Relaxed surfaces of W3Mo (Fm-3m)

Miller indices refer to the conventional cell with roughly a = 6.4 Å. A slab's termination, or an adsorbate's site, needn't be the most stable one. Unless it was free, the lattice is the bulk crystal's, which may come from another functional.

A (110) slab with H2O added as an adsorbate (H2Mo8OW24), relaxed in r2SCAN with the first 16 atoms held:
35
Lattice="4.4751 6.3288 0 -4.4751 6.3288 0 0 0 21.4527" pbc="T T F"
W 0 0 6.197
Mo 0 3.164 6.169
W -2.238 4.758 6.203
W 2.238 4.758 6.203
W 0 6.329 6.197
W -2.238 7.899 6.203
W 2.238 7.899 6.203
Mo 0 9.493 6.169
W 0 1.58 8.347
W 0 4.749 8.347
W 0 7.908 8.347
W 0 11.078 8.347
W -2.238 3.164 8.351
W 2.238 3.164 8.351
Mo -2.238 6.329 8.362
Mo 2.238 6.329 8.362
Mo 0 3.162 10.594
W -2.238 4.744 10.604
W 2.238 4.747 10.6
W -4.465 6.329 10.61
W -0.011 6.329 10.608
W -2.238 7.914 10.604
W 2.239 7.911 10.6
Mo 0 9.496 10.593
W -0.005 1.603 12.744
W 0.006 4.726 12.737
W 0.005 7.931 12.737
W -0.005 11.053 12.743
W 2.239 3.174 12.752
Mo 2.235 6.33 12.789
W 2.24 9.483 12.752
Mo -2.245 6.329 12.873
O -2.25 6.322 15.18
H -1.762 5.523 15.423
H -1.696 7.073 15.437

A (110) slab with NH3 added as an adsorbate (H3Mo8NW24), relaxed in r2SCAN with the first 16 atoms held:
36
Lattice="4.4751 6.3288 0 -4.4751 6.3288 0 0 0 21.4527" pbc="T T F"
W 0 0 6.197
Mo 0 3.164 6.169
W -2.238 4.758 6.203
W 2.238 4.758 6.203
W 0 6.329 6.197
W -2.238 7.899 6.203
W 2.238 7.899 6.203
Mo 0 9.493 6.169
W 0 1.58 8.347
W 0 4.749 8.347
W 0 7.908 8.347
W 0 11.078 8.347
W -2.238 3.164 8.351
W 2.238 3.164 8.351
Mo -2.238 6.329 8.362
Mo 2.238 6.329 8.362
Mo 0 3.164 10.592
W -2.237 4.741 10.6
W 2.238 4.748 10.601
W -4.462 6.329 10.611
W -0.013 6.329 10.611
W -2.237 7.916 10.6
W 2.238 7.91 10.601
Mo 0 9.494 10.592
W -0.005 1.605 12.741
W 0.006 4.727 12.741
W 0.006 7.931 12.741
W -0.005 11.053 12.741
W 2.238 3.175 12.75
Mo 2.241 6.329 12.796
W 2.238 9.483 12.75
Mo -2.236 6.329 12.903
N -2.26 6.329 15.201
H -3.22 6.329 15.53
H -1.796 5.503 15.563
H -1.796 7.154 15.563

A (110) slab with NH3 added as an adsorbate (H3Mo8NW24), relaxed in r2SCAN with the first 16 atoms held:
36
Lattice="4.4751 6.3288 0 -4.4751 6.3288 0 0 0 21.4527" pbc="T T F"
W 0 0 6.197
Mo 0 3.164 6.169
W -2.238 4.758 6.203
W 2.238 4.758 6.203
W 0 6.329 6.197
W -2.238 7.899 6.203
W 2.238 7.899 6.203
Mo 0 9.493 6.169
W 0 1.58 8.347
W 0 4.749 8.347
W 0 7.908 8.347
W 0 11.078 8.347
W -2.238 3.164 8.351
W 2.238 3.164 8.351
Mo -2.238 6.329 8.362
Mo 2.238 6.329 8.362
Mo 0.001 3.161 10.587
W -2.222 4.743 10.617
W 2.222 4.743 10.617
W 0.001 6.329 10.604
W -2.237 7.913 10.602
W 2.237 7.913 10.602
Mo 0 9.494 10.585
W 0 12.652 10.597
W 0.001 1.581 12.742
W 0.001 7.93 12.741
W -2.234 9.485 12.745
W 2.234 9.483 12.745
Mo 2.249 6.348 12.767
Mo -2.247 6.35 12.767
W 0.002 11.063 12.763
W 0 4.729 12.883
N -0.027 4.767 15.158
H 0.29 3.875 15.524
H -0.973 4.934 15.489
H 0.571 5.505 15.517
